Relaxed structures from a DFT study of C on O's site in ZrO2 (P21/c)

They can include metastable forms and reference structures, such as a clean host or a free molecule. Learned potentials proposed many of the starting structures, and made any amorphous part.

A periodic cell (CO95Zr48, charge +3, net moment 1 μB), relaxed in HSE06:
144
Lattice="-4.2653 -10.3944 -5.2491 4.2653 -10.3944 5.2491 -11.1837 5.1972 5.2491" pbc="T T T"
Zr -3.38 -10.184 -3.717
O -4.953 -9.073 -2.729
O -4.506 -11.74 -2.513
O -4.482 -6.552 -2.491
O -2.584 -14.67 -1.87
O -7.799 -9.517 -1.833
O -2.619 -9.499 -1.819
O -2.605 -4.353 -1.814
Zr -6.069 -10.614 -1.543
Zr -6.046 -5.418 -1.543
Zr -3.799 -13.225 -1.111
Zr -8.928 -7.973 -1.083
Zr -3.821 -8.034 -1.075
O -2.096 -17.271 -0.773
O -7.268 -12.113 -0.813
O -12.378 -6.949 -0.834
O -7.23 -6.89 -0.777
O -2.108 -6.938 -0.764
O -2.129 -12.052 -0.744
O -0.252 -19.531 -0.109
O -5.379 -14.32 -0.122
O -0.234 -14.32 -0.123
O -10.493 -9.113 -0.085
O -5.384 -9.149 -0.101
O -0.214 -9.121 -0.123
O -10.518 -3.94 -0.127
O -5.396 -3.92 -0.12
O -0.225 -3.943 -0.112
O -4.932 -11.661 0.11
O -10.073 -6.457 0.122
O -4.905 -6.463 0.134
O -3.039 -13.902 0.767
O -8.165 -8.67 0.811
O -13.367 -3.51 0.784
O -3.064 -3.495 0.804
O -8.169 -3.398 0.751
O -3.058 -8.747 0.919
Zr -1.333 -17.97 1.116
Zr -6.517 -12.799 1.082
Zr -1.331 -12.794 1.082
Zr -11.646 -7.561 1.106
Zr -6.455 -7.585 1.117
Zr -1.334 -7.592 1.094
Zr -6.388 -2.521 1.083
Zr -11.682 -2.391 1.099
Zr -1.334 -2.392 1.101
Zr -4.255 -15.365 1.521
Zr 0.901 -15.386 1.52
Zr -4.27 -10.293 1.499
Zr 0.949 -10.156 1.48
Zr -9.395 -4.976 1.525
Zr -4.206 -5.023 1.547
Zr 0.906 -4.985 1.515
Zr -4.257 0.236 1.529
Zr -9.374 -10.158 1.553
O -7.663 -11.258 1.822
O -12.858 -6.109 1.844
O -7.67 -6.06 1.808
O -2.511 -6.084 1.828
O -2.587 -0.912 1.826
O -2.556 -16.482 1.859
O -2.547 -11.34 1.987
O -5.839 -14.277 2.5
O -0.657 -14.27 2.507
O -0.669 -9.076 2.504
O -10.958 -9.035 2.513
O -5.784 -3.864 2.504
O -0.677 -3.886 2.51
O -10.967 -3.847 2.498
O -5.859 1.335 2.514
O -5.628 -9.079 2.57
O -5.353 -16.927 2.748
O -5.38 -11.773 2.719
O -0.121 -11.761 2.701
O -10.503 -11.713 2.741
O -10.499 -6.5 2.734
O -0.195 -6.548 2.736
O -10.484 -1.308 2.72
O -5.565 -1.32 2.687
O -5.376 -6.534 2.761
O -8.625 0.786 3.327
O -8.658 -14.72 3.416
O -3.451 -14.586 3.409
O -8.622 -9.48 3.426
O 1.638 -9.506 3.417
O -8.629 -4.279 3.376
O -3.511 -4.366 3.47
Zr -6.949 -15.822 3.704
Zr -12.07 -10.603 3.711
Zr -6.957 -10.632 3.723
Zr -1.514 -10.597 3.68
Zr -12.082 -5.401 3.725
Zr -6.954 -5.412 3.716
Zr -1.766 -5.429 3.725
Zr -12.083 -0.246 3.744
Zr -6.881 -0.12 3.833
Zr 0.519 -13.251 4.135
Zr -9.863 -13.216 4.146
Zr -4.782 -13.239 4.13
O -3.635 -10.096 4.057
Zr -9.825 -2.79 4.127
Zr -9.834 2.362 4.139
Zr -9.853 -7.996 4.151
Zr 0.496 -7.978 4.169
Zr -4.746 -7.948 4.248
Zr -4.702 -2.822 4.16
O -8.16 -12.116 4.433
O 2.185 -12.116 4.448
O -2.927 -7.086 4.357
O -8.079 -1.7 4.355
O -8.143 -6.883 4.461
C -3.45 -11.259 4.778
O -1.075 -9.141 5.141
O -6.265 -3.938 5.123
O -6.331 -9.123 5.154
O -0.679 -11.708 5.3
O -5.803 -6.469 5.345
O -10.952 -11.659 5.373
O -5.904 -11.647 5.361
O -10.956 -6.453 5.351
O -0.678 -6.448 5.367
O -10.945 -1.273 5.353
O -5.781 -1.242 5.374
O -10.937 3.914 5.362
O -9.059 -3.468 6.005
O -3.975 -3.454 6.048
O -9.048 1.664 5.983
O -3.397 -11.109 6.141
O -9.107 -8.669 6.061
O 1.213 -8.677 6.065
O -4.081 -8.509 6.166
Zr -7.355 -2.37 6.334
Zr -7.413 -7.559 6.359
Zr -2.248 -7.589 6.359
Zr -5.278 -10.116 6.734
Zr -5.144 -4.976 6.786
O -3.383 -6.023 7.018
O -8.574 -11.297 7.095
O -8.553 -6.049 7.068
O -8.562 -0.898 7.062
O -6.745 -9.042 7.779
O -6.716 -3.846 7.754
O -6.243 -6.527 7.986
Zr -7.811 -5.408 8.981

A periodic cell (CO95Zr48, charge -2), relaxed in HSE06:
144
Lattice="-4.2653 -10.3944 -5.2491 4.2653 -10.3944 5.2491 -11.1837 5.1972 5.2491" pbc="T T T"
Zr -3.36 -10.181 -3.717
O -4.943 -9.056 -2.748
O -4.489 -11.731 -2.5
O -4.472 -6.532 -2.503
O -2.606 -14.691 -1.837
O -7.761 -9.542 -1.842
O -2.621 -9.493 -1.823
O -2.617 -4.305 -1.825
Zr -6.076 -10.603 -1.529
Zr -6.052 -5.425 -1.527
Zr -3.81 -13.206 -1.099
Zr -3.815 -8.016 -1.096
Zr -9.022 -7.931 -1.057
O -2.095 -17.299 -0.803
O -7.244 -12.117 -0.788
O -2.113 -12.088 -0.772
O -7.192 -6.94 -0.821
O -2.099 -6.904 -0.792
O -12.521 -6.843 -0.787
O -0.234 -19.521 -0.124
O -5.375 -14.332 -0.127
O -0.237 -14.319 -0.118
O -10.543 -9.202 -0.102
O -5.361 -9.14 -0.119
O -0.231 -9.127 -0.114
O -5.383 -3.939 -0.119
O -0.27 -3.934 -0.123
O -10.563 -3.82 -0.135
O -4.922 -11.665 0.133
C -10.063 -6.453 0.08
O -4.903 -6.461 0.128
O -3.048 -13.882 0.784
O -8.153 -8.742 0.784
O -3.043 -8.689 0.797
O -13.361 -3.478 0.804
O -8.188 -3.495 0.768
O -3.062 -3.49 0.797
Zr -1.338 -17.97 1.095
Zr -6.487 -12.778 1.107
Zr -1.348 -12.771 1.106
Zr -6.502 -7.576 1.094
Zr -1.335 -7.574 1.093
Zr -11.594 -7.53 1.059
Zr -11.63 -2.38 1.098
Zr -6.504 -2.383 1.098
Zr -1.346 -2.382 1.099
Zr -4.252 -15.38 1.515
Zr 0.899 -15.37 1.528
Zr -9.398 -10.169 1.519
Zr -4.251 -10.174 1.528
Zr 0.894 -10.173 1.529
Zr -9.437 -5.007 1.485
Zr -4.258 -4.982 1.53
Zr 0.909 -4.967 1.511
Zr -4.251 0.233 1.555
O -2.522 -16.47 1.812
O -7.696 -11.314 1.849
O -2.543 -11.286 1.842
O -7.656 -6.083 1.84
O -2.537 -6.087 1.825
O -7.698 -0.902 1.831
O -2.546 -0.9 1.82
O -12.874 -6.093 1.868
O -5.798 -14.251 2.497
O -0.668 -14.251 2.506
O -10.949 -9.064 2.519
O -5.814 -9.058 2.505
O -0.676 -9.059 2.506
O -10.995 -3.857 2.515
O -5.818 -3.861 2.51
O -0.67 -3.864 2.502
O -5.848 1.339 2.508
O -5.334 -16.925 2.638
O -10.513 -11.734 2.747
O -0.213 -6.541 2.731
O -10.51 -1.336 2.742
O -5.359 -11.722 2.751
O -0.22 -11.725 2.759
O -10.532 -6.52 2.805
O -5.343 -6.53 2.753
O -5.367 -1.339 2.753
O -8.663 -14.677 3.419
O -3.474 -14.694 3.398
O -8.627 -9.485 3.411
O -3.488 -9.493 3.415
O 1.649 -9.508 3.423
O -3.487 -4.306 3.414
O -8.639 0.895 3.402
O -8.635 -4.302 3.461
Zr -12.076 -10.604 3.715
Zr -6.935 -10.613 3.728
Zr -1.783 -10.61 3.735
Zr -12.09 -5.417 3.725
Zr -6.944 -5.415 3.723
Zr -1.776 -5.418 3.711
Zr -12.085 -0.22 3.72
Zr -6.926 -0.221 3.729
Zr -6.884 -15.837 3.761
Zr -9.852 -8.014 4.145
Zr -4.696 -8.01 4.15
Zr 0.458 -8.011 4.148
Zr -9.837 -2.83 4.144
Zr -9.836 -13.219 4.151
Zr -4.691 -13.222 4.151
Zr 0.449 -13.211 4.158
Zr -4.695 -2.825 4.16
Zr -9.841 2.375 4.161
O -8.154 -12.065 4.475
O -2.984 -12.088 4.457
O 2.154 -12.102 4.452
O -8.137 -6.904 4.463
O -2.983 -6.897 4.451
O -8.133 -1.703 4.464
O -6.271 -9.115 5.125
O -1.111 -9.127 5.13
O -6.258 -3.939 5.138
O -0.644 -6.457 5.328
O -0.661 -11.659 5.379
O -10.964 -11.644 5.373
O -5.802 -11.627 5.368
O -10.967 -6.46 5.394
O -5.807 -6.465 5.374
O -10.953 -1.259 5.361
O -5.789 -1.298 5.379
O -10.985 3.938 5.376
O -9.09 -8.688 6.044
O -3.932 -8.699 6.026
O 1.214 -8.679 6.041
O -3.919 -3.516 6.038
O -9.104 1.666 6.004
O -9.097 -3.482 6.058
Zr -7.378 -7.573 6.347
Zr -2.221 -7.571 6.341
Zr -7.372 -2.384 6.352
Zr -5.132 -10.167 6.773
Zr -5.121 -4.986 6.8
O -8.581 -11.277 7.088
O -8.592 -6.092 7.081
O -3.448 -6.13 7.091
O -8.573 -0.897 7.086
O -6.713 -9.066 7.745
O -6.727 -3.867 7.752
O -6.278 -6.533 7.988
Zr -7.822 -5.418 8.974

A periodic cell (CO95Zr48, charge +3, net moment 1 μB), relaxed in DD-r2SCAN (20.6% exact exchange):
144
Lattice="-4.2734 -10.3983 -5.2344 4.2734 -10.3983 5.2344 -11.1317 5.1992 5.2344" pbc="T T T"
Zr -3.389 -10.194 -3.708
O -4.96 -9.074 -2.715
O -4.498 -11.746 -2.511
O -4.474 -6.556 -2.491
O -2.601 -14.697 -1.847
O -7.806 -9.548 -1.805
O -2.636 -9.524 -1.797
O -2.629 -4.38 -1.786
Zr -6.059 -10.613 -1.536
Zr -6.035 -5.415 -1.537
Zr -3.797 -13.225 -1.107
Zr -8.912 -7.973 -1.081
Zr -3.818 -8.032 -1.074
O -12.331 -6.975 -0.853
O -2.079 -17.301 -0.791
O -7.234 -12.145 -0.832
O -2.114 -12.075 -0.759
O -2.092 -6.963 -0.781
O -7.199 -6.917 -0.795
O -0.262 -19.541 -0.103
O -5.375 -14.328 -0.115
O -0.244 -14.328 -0.117
O -5.378 -9.154 -0.095
O -10.473 -9.12 -0.08
O -0.222 -9.127 -0.118
O -10.499 -3.944 -0.12
O -5.393 -3.924 -0.112
O -0.235 -3.947 -0.107
O -4.914 -11.664 0.105
O -10.04 -6.457 0.116
O -4.886 -6.464 0.127
O -3.045 -13.887 0.781
O -8.161 -8.648 0.831
O -13.346 -3.488 0.801
O -3.075 -3.471 0.824
O -8.161 -3.38 0.769
O -3.061 -8.732 0.934
Zr -1.327 -17.982 1.113
Zr -6.496 -12.809 1.081
Zr -1.325 -12.804 1.08
Zr -11.609 -7.57 1.102
Zr -6.435 -7.593 1.115
Zr -1.328 -7.599 1.092
Zr -6.371 -2.522 1.09
Zr -11.647 -2.397 1.097
Zr -1.328 -2.398 1.099
Zr -4.241 -15.376 1.516
Zr 0.9 -15.397 1.516
Zr -4.257 -10.298 1.497
Zr -9.345 -10.169 1.547
Zr 0.951 -10.164 1.473
Zr -9.365 -4.985 1.521
Zr -4.193 -5.029 1.541
Zr 0.906 -4.992 1.511
Zr -4.243 0.229 1.524
O -2.528 -16.467 1.836
O -7.616 -11.234 1.792
O -12.8 -6.09 1.819
O -2.483 -6.062 1.803
O -7.624 -6.038 1.782
O -2.556 -0.888 1.8
O -2.529 -11.333 1.974
O -5.821 -14.28 2.501
O -0.655 -14.271 2.506
O -0.662 -9.074 2.5
O -10.927 -9.038 2.51
O -5.769 -3.864 2.506
O -0.676 -3.885 2.509
O -10.934 -3.847 2.495
O -5.843 1.336 2.51
O -5.62 -9.086 2.567
O -5.323 -16.935 2.734
O -5.349 -11.781 2.71
O -0.109 -11.764 2.689
O -10.457 -11.721 2.726
O -0.18 -6.551 2.724
O -10.455 -6.507 2.721
O -5.344 -6.543 2.747
O -10.443 -1.312 2.708
O -5.525 -1.32 2.676
O -8.601 0.773 3.33
O -8.641 -14.753 3.426
O -3.442 -14.605 3.418
O -8.608 -9.513 3.438
O 1.626 -9.535 3.428
O -8.612 -4.309 3.39
O -3.509 -4.392 3.482
Zr -6.917 -15.825 3.694
Zr -12.022 -10.602 3.7
Zr -6.924 -10.63 3.713
Zr -1.498 -10.594 3.669
Zr -12.034 -5.398 3.713
Zr -6.918 -5.413 3.708
Zr -1.751 -5.427 3.716
Zr -12.038 -0.24 3.735
Zr -6.85 -0.119 3.819
O -3.622 -10.091 4.047
Zr 0.529 -13.251 4.123
Zr -9.822 -13.217 4.133
Zr -4.762 -13.24 4.122
Zr -9.812 -7.995 4.139
Zr -9.784 -2.787 4.114
Zr -4.676 -2.818 4.149
Zr -9.794 2.369 4.126
Zr -4.712 -7.955 4.23
Zr 0.506 -7.976 4.156
O -2.888 -7.109 4.326
O -8.025 -1.723 4.32
O -8.101 -12.149 4.397
O 2.21 -12.146 4.413
O -8.087 -6.914 4.427
C -3.423 -11.256 4.767
O -6.299 -9.129 5.144
O -1.061 -9.147 5.132
O -6.237 -3.943 5.114
O -5.864 -11.651 5.343
O -0.658 -11.712 5.281
O -10.9 -6.453 5.332
O -5.761 -6.47 5.325
O -0.651 -6.45 5.346
O -10.89 -1.271 5.333
O -10.881 3.917 5.341
O -10.896 -11.662 5.351
O -5.74 -1.242 5.351
O -9.029 -3.444 6.008
O -9.018 1.686 5.983
O -3.355 -11.101 6.132
O 1.213 -8.657 6.069
O -9.079 -8.648 6.067
O -3.962 -3.43 6.054
O -4.056 -8.502 6.161
Zr -7.367 -7.568 6.342
Zr -2.218 -7.598 6.34
Zr -7.31 -2.378 6.317
Zr -5.238 -10.126 6.717
Zr -5.106 -4.986 6.764
O -8.483 -6.025 7.024
O -3.332 -6.006 6.977
O -8.495 -0.875 7.021
O -8.508 -11.275 7.054
O -6.676 -3.847 7.738
O -6.704 -9.046 7.763
O -6.19 -6.534 7.957
Zr -7.756 -5.406 8.956

A periodic cell (CO95Zr48, charge -2), relaxed in DD-r2SCAN (20.6% exact exchange):
144
Lattice="-4.2734 -10.3983 -5.2344 4.2734 -10.3983 5.2344 -11.1317 5.1992 5.2344" pbc="T T T"
Zr -3.366 -10.19 -3.706
O -4.945 -9.058 -2.733
O -4.478 -11.738 -2.498
O -4.46 -6.537 -2.502
O -2.62 -14.721 -1.811
O -7.763 -9.573 -1.815
O -2.637 -9.522 -1.797
O -2.633 -4.332 -1.798
Zr -6.06 -10.602 -1.524
Zr -6.037 -5.422 -1.523
Zr -3.802 -13.206 -1.097
Zr -3.807 -8.014 -1.093
Zr -8.994 -7.932 -1.058
O -2.072 -17.33 -0.822
O -7.206 -12.147 -0.808
O -2.091 -12.117 -0.788
O -7.154 -6.966 -0.84
O -12.471 -6.868 -0.806
O -2.076 -6.932 -0.811
O -0.239 -19.531 -0.117
O -5.365 -14.339 -0.122
O -0.242 -14.328 -0.112
O -10.517 -9.206 -0.098
O -5.35 -9.146 -0.112
O -0.236 -9.133 -0.107
O -5.372 -3.943 -0.112
O -0.276 -3.94 -0.116
O -10.537 -3.823 -0.131
O -4.898 -11.667 0.126
C -10.027 -6.453 0.077
O -4.879 -6.461 0.122
O -3.052 -13.862 0.803
O -8.136 -8.727 0.8
O -3.047 -8.668 0.816
O -13.334 -3.459 0.823
O -8.175 -3.474 0.786
O -3.066 -3.466 0.817
Zr -1.327 -17.982 1.093
Zr -6.46 -12.789 1.103
Zr -1.336 -12.781 1.104
Zr -6.475 -7.585 1.091
Zr -1.323 -7.582 1.09
Zr -11.554 -7.537 1.058
Zr -11.59 -2.386 1.095
Zr -6.477 -2.389 1.096
Zr -1.335 -2.388 1.097
Zr -4.232 -15.39 1.509
Zr 0.902 -15.381 1.524
Zr -9.365 -10.179 1.514
Zr -4.232 -10.183 1.523
Zr 0.898 -10.182 1.525
Zr -9.402 -5.014 1.482
Zr -4.238 -4.989 1.526
Zr 0.913 -4.974 1.507
Zr -4.232 0.227 1.548
O -2.487 -16.452 1.786
O -7.648 -11.298 1.825
O -2.509 -11.266 1.816
O -12.817 -6.078 1.848
O -7.609 -6.064 1.818
O -2.502 -6.063 1.797
O -7.649 -0.879 1.805
O -2.51 -0.873 1.792
O -5.775 -14.255 2.495
O -0.661 -14.255 2.505
O -10.912 -9.066 2.517
O -5.793 -9.06 2.504
O -0.669 -9.06 2.505
O -10.96 -3.858 2.513
O -5.797 -3.861 2.51
O -0.663 -3.863 2.501
O -5.826 1.341 2.505
O -5.299 -16.935 2.625
O -10.463 -11.741 2.733
O -5.324 -11.729 2.736
O -0.199 -11.732 2.745
O -5.307 -6.536 2.739
O -0.192 -6.545 2.717
O -10.46 -1.34 2.728
O -5.332 -1.343 2.738
O -10.484 -6.524 2.794
O -8.639 -14.705 3.429
O -3.464 -14.721 3.406
O -8.605 -9.512 3.422
O -3.48 -9.522 3.426
O 1.642 -9.537 3.435
O -3.479 -4.333 3.424
O -8.616 0.871 3.412
O -8.613 -4.329 3.475
Zr -6.847 -15.837 3.749
Zr -12.023 -10.604 3.704
Zr -6.897 -10.612 3.717
Zr -1.76 -10.609 3.725
Zr -12.038 -5.415 3.717
Zr -6.906 -5.413 3.714
Zr -1.753 -5.415 3.7
Zr -12.033 -0.215 3.71
Zr -6.889 -0.216 3.719
Zr -9.791 -13.219 4.14
Zr -4.661 -13.221 4.139
Zr 0.464 -13.211 4.146
Zr -9.807 -8.012 4.135
Zr -4.665 -8.009 4.138
Zr 0.474 -8.009 4.135
Zr -9.793 -2.826 4.132
Zr -4.664 -2.822 4.147
Zr -9.798 2.38 4.148
O -8.096 -12.092 4.445
O -2.936 -12.117 4.424
O 2.185 -12.133 4.418
O -8.077 -6.931 4.431
O -2.937 -6.925 4.415
O -8.074 -1.727 4.432
O -6.238 -9.122 5.118
O -1.092 -9.133 5.12
O -6.226 -3.943 5.13
O -5.755 -11.631 5.346
O -0.612 -6.457 5.306
O -10.891 -1.258 5.34
O -0.627 -11.661 5.358
O -10.902 -11.647 5.352
O -10.905 -6.461 5.374
O -5.76 -6.465 5.353
O -5.743 -1.296 5.357
O -10.924 3.94 5.356
O -9.057 -8.668 6.049
O -3.912 -8.679 6.029
O 1.218 -8.657 6.045
O -3.899 -3.494 6.039
O -9.071 1.691 6.007
O -9.063 -3.458 6.063
Zr -7.329 -7.581 6.33
Zr -2.185 -7.579 6.323
Zr -7.324 -2.389 6.335
Zr -5.09 -10.176 6.754
Zr -5.08 -4.992 6.781
O -8.511 -11.258 7.048
O -8.52 -6.069 7.04
O -3.391 -6.108 7.048
O -8.501 -0.873 7.046
O -6.669 -9.068 7.73
O -6.683 -3.866 7.738
O -6.22 -6.538 7.961
Zr -7.761 -5.415 8.95

A periodic cell (CO95Zr48, charge +3, net moment 1 μB), relaxed in r2SCAN:
144
Lattice="-4.2817 -10.4501 -5.2588 4.2817 -10.4501 5.2588 -11.1779 5.2251 5.2588" pbc="T T T"
Zr -3.399 -10.24 -3.727
O -4.977 -9.119 -2.729
O -4.507 -11.806 -2.522
O -4.484 -6.59 -2.502
O -2.609 -14.774 -1.85
O -7.83 -9.598 -1.81
O -2.643 -9.574 -1.802
O -2.636 -4.406 -1.79
Zr -6.076 -10.671 -1.541
Zr -6.054 -5.447 -1.542
Zr -3.81 -13.295 -1.114
Zr -3.832 -8.078 -1.081
Zr -8.944 -8.018 -1.089
O -12.374 -7.011 -0.86
O -2.085 -17.39 -0.799
O -7.259 -12.207 -0.84
O -2.118 -12.14 -0.768
O -7.224 -6.954 -0.804
O -2.099 -7 -0.788
O -0.266 -19.639 -0.105
O -5.396 -14.399 -0.118
O -0.247 -14.401 -0.119
O -10.514 -9.167 -0.082
O -5.402 -9.2 -0.097
O -0.226 -9.172 -0.121
O -10.539 -3.963 -0.122
O -0.239 -3.968 -0.109
O -5.414 -3.944 -0.114
O -4.928 -11.72 0.106
O -10.072 -6.489 0.117
O -4.901 -6.495 0.129
O -3.056 -13.954 0.79
O -8.191 -8.688 0.84
O -13.395 -3.503 0.809
O -3.086 -3.486 0.832
O -8.191 -3.396 0.777
O -3.072 -8.775 0.94
Zr -1.331 -18.067 1.121
Zr -6.518 -12.868 1.088
Zr -1.329 -12.863 1.087
Zr -11.651 -7.603 1.109
Zr -6.457 -7.627 1.123
Zr -1.333 -7.633 1.099
Zr -6.393 -2.533 1.094
Zr -11.688 -2.405 1.104
Zr -1.331 -2.406 1.106
Zr 0.899 -15.47 1.521
Zr -4.26 -15.447 1.522
Zr -4.275 -10.344 1.505
Zr 0.951 -10.209 1.478
Zr -9.401 -5.005 1.526
Zr -4.212 -5.05 1.547
Zr 0.905 -5.014 1.515
Zr -4.261 0.234 1.529
Zr -9.383 -10.214 1.552
O -2.54 -16.547 1.84
O -7.646 -11.288 1.797
O -12.848 -6.117 1.823
O -7.654 -6.066 1.786
O -2.496 -6.091 1.808
O -2.566 -0.889 1.803
O -2.54 -11.388 1.979
O -5.849 -14.351 2.51
O -0.664 -14.342 2.516
O -10.974 -9.081 2.521
O -0.67 -9.118 2.51
O -10.979 -3.865 2.505
O -5.796 -3.884 2.518
O -0.685 -3.904 2.519
O -5.869 1.343 2.521
O -5.648 -9.129 2.577
O -5.342 -17.02 2.748
O -10.495 -11.78 2.741
O -5.37 -11.84 2.723
O -0.108 -11.826 2.701
O -0.182 -6.584 2.738
O -10.492 -6.539 2.735
O -10.481 -1.319 2.722
O -5.545 -1.327 2.69
O -5.363 -6.575 2.761
O -8.635 0.777 3.349
O -8.675 -14.828 3.446
O -3.457 -14.68 3.438
O 1.628 -9.586 3.449
O -8.647 -4.333 3.411
O -8.645 -9.563 3.459
O -3.525 -4.416 3.502
Zr -6.944 -15.908 3.714
Zr -12.068 -10.659 3.719
Zr -6.954 -10.686 3.732
Zr -1.504 -10.651 3.686
Zr -1.76 -5.457 3.735
Zr -12.08 -5.428 3.733
Zr -6.946 -5.444 3.727
Zr -12.083 -0.247 3.755
Zr -6.877 -0.124 3.836
Zr -4.783 -13.308 4.141
Zr 0.524 -13.321 4.141
O -3.646 -10.141 4.061
Zr -9.825 -2.804 4.131
Zr -9.835 2.376 4.143
Zr -9.865 -13.287 4.15
Zr -9.855 -8.039 4.156
Zr -4.735 -7.997 4.248
Zr 0.5 -8.021 4.173
Zr -4.7 -2.836 4.166
O -2.905 -7.145 4.343
O -8.06 -1.733 4.338
O -8.136 -12.212 4.413
O 2.213 -12.21 4.429
O -8.121 -6.952 4.443
C -3.44 -11.313 4.786
O -6.269 -3.964 5.138
O -6.332 -9.175 5.167
O -1.076 -9.192 5.155
O -0.662 -11.77 5.308
O -10.938 -11.72 5.377
O -5.89 -11.707 5.369
O -10.942 -6.484 5.358
O -5.784 -6.503 5.351
O -0.657 -6.481 5.372
O -10.933 -1.278 5.36
O -5.763 -1.248 5.378
O -10.924 3.937 5.367
O -9.069 -3.458 6.04
O -9.059 1.698 6.017
O -9.119 -8.689 6.1
O 1.209 -8.697 6.102
O -3.983 -3.445 6.087
O -3.374 -11.155 6.159
O -4.075 -8.545 6.191
Zr -7.342 -2.384 6.348
Zr -7.4 -7.603 6.373
Zr -2.232 -7.632 6.372
Zr -5.269 -10.173 6.747
Zr -5.135 -5.007 6.794
O -3.355 -6.035 7.007
O -8.549 -11.33 7.083
O -8.522 -6.052 7.052
O -8.535 -0.877 7.05
O -6.742 -9.091 7.798
O -6.713 -3.865 7.773
O -6.219 -6.567 7.995
Zr -7.792 -5.437 8.999

A periodic cell (CO95Zr48, charge -2), relaxed in r2SCAN:
144
Lattice="-4.2817 -10.4501 -5.2588 4.2817 -10.4501 5.2588 -11.1779 5.2251 5.2588" pbc="T T T"
Zr -3.374 -10.236 -3.725
O -4.962 -9.102 -2.747
O -4.487 -11.798 -2.509
O -4.469 -6.57 -2.513
O -2.627 -14.796 -1.815
O -7.789 -9.624 -1.818
O -2.644 -9.573 -1.8
O -2.64 -4.357 -1.802
Zr -6.079 -10.659 -1.529
Zr -6.054 -5.454 -1.528
Zr -3.816 -13.277 -1.104
Zr -3.822 -8.058 -1.1
Zr -9.028 -7.975 -1.064
O -2.079 -17.419 -0.83
O -7.23 -12.211 -0.816
O -2.097 -12.181 -0.798
O -7.181 -7.001 -0.847
O -2.083 -6.969 -0.819
O -12.511 -6.906 -0.815
O -0.243 -19.629 -0.118
O -5.387 -14.412 -0.123
O -0.246 -14.4 -0.114
O -10.56 -9.251 -0.098
O -5.373 -9.192 -0.114
O -0.24 -9.179 -0.109
O -5.394 -3.963 -0.114
O -0.28 -3.96 -0.118
O -10.578 -3.845 -0.131
O -4.912 -11.724 0.128
C -10.058 -6.485 0.078
O -4.893 -6.493 0.123
O -3.064 -13.928 0.811
O -8.168 -8.765 0.81
O -3.059 -8.708 0.825
O -13.383 -3.473 0.831
O -8.204 -3.489 0.793
O -3.077 -3.48 0.825
Zr -1.331 -18.067 1.1
Zr -6.483 -12.847 1.11
Zr -1.34 -12.84 1.111
Zr -11.594 -7.571 1.065
Zr -6.497 -7.617 1.098
Zr -1.327 -7.615 1.098
Zr -11.631 -2.394 1.103
Zr -6.499 -2.396 1.102
Zr -1.338 -2.395 1.104
Zr -4.251 -15.462 1.514
Zr 0.902 -15.453 1.529
Zr -9.401 -10.225 1.52
Zr -4.251 -10.23 1.528
Zr 0.898 -10.228 1.53
Zr -9.439 -5.033 1.489
Zr -4.257 -5.009 1.53
Zr 0.912 -4.994 1.512
Zr -4.251 0.234 1.555
O -2.499 -16.532 1.79
O -7.677 -11.35 1.829
O -2.52 -11.319 1.82
O -7.639 -6.091 1.822
O -2.513 -6.091 1.801
O -7.678 -0.88 1.808
O -2.521 -0.874 1.796
O -12.864 -6.104 1.85
O -5.803 -14.326 2.506
O -0.671 -14.325 2.515
O -10.958 -9.11 2.527
O -5.82 -9.105 2.514
O -0.678 -9.105 2.516
O -11.006 -3.877 2.524
O -5.824 -3.88 2.52
O -0.672 -3.882 2.512
O -5.853 1.35 2.517
O -5.317 -17.018 2.64
O -10.5 -11.8 2.747
O -0.193 -6.579 2.732
O -10.497 -1.348 2.742
O -5.342 -11.788 2.751
O -0.2 -11.791 2.759
O -10.521 -6.558 2.805
O -5.327 -6.57 2.752
O -5.351 -1.35 2.752
O -3.481 -14.798 3.427
O -8.64 -9.563 3.443
O -3.497 -9.573 3.447
O -3.496 -4.358 3.445
O -8.651 0.872 3.433
O -8.674 -14.783 3.45
O 1.643 -9.587 3.456
O -8.649 -4.354 3.494
Zr -12.069 -10.661 3.724
Zr -6.924 -10.67 3.737
Zr -1.768 -10.667 3.744
Zr -12.084 -5.447 3.736
Zr -6.933 -5.445 3.733
Zr -1.763 -5.447 3.72
Zr -12.078 -0.221 3.729
Zr -6.915 -0.222 3.738
Zr -6.873 -15.918 3.766
Zr -9.835 -2.845 4.15
Zr -9.833 -13.29 4.157
Zr -4.683 -13.292 4.156
Zr 0.459 -13.282 4.164
Zr -9.848 -8.057 4.152
Zr -4.689 -8.054 4.155
Zr 0.469 -8.053 4.152
Zr -4.688 -2.84 4.164
Zr -9.839 2.387 4.166
O -2.952 -12.181 4.44
O 2.188 -12.196 4.434
O -8.112 -6.969 4.447
O -2.953 -6.963 4.431
O -8.109 -1.739 4.448
O -8.13 -12.156 4.46
O -6.271 -9.168 5.14
O -1.106 -9.179 5.144
O -6.258 -3.963 5.152
O -0.618 -6.489 5.333
O -10.945 -11.704 5.377
O -5.778 -11.689 5.372
O -0.633 -11.718 5.384
O -10.947 -6.492 5.399
O -5.784 -6.497 5.379
O -10.933 -1.264 5.366
O -5.767 -1.3 5.383
O -10.965 3.961 5.381
O -9.11 1.703 6.04
O -9.097 -8.708 6.082
O -3.934 -8.719 6.063
O 1.214 -8.697 6.078
O -9.103 -3.473 6.095
O -3.921 -3.507 6.073
Zr -7.361 -7.615 6.362
Zr -2.2 -7.612 6.354
Zr -7.356 -2.396 6.366
Zr -5.119 -10.222 6.783
Zr -5.109 -5.013 6.81
O -8.549 -11.311 7.076
O -8.559 -6.097 7.068
O -3.412 -6.135 7.076
O -8.541 -0.875 7.074
O -6.706 -9.112 7.765
O -6.72 -3.884 7.772
O -6.249 -6.571 7.999
Zr -7.798 -5.447 8.994
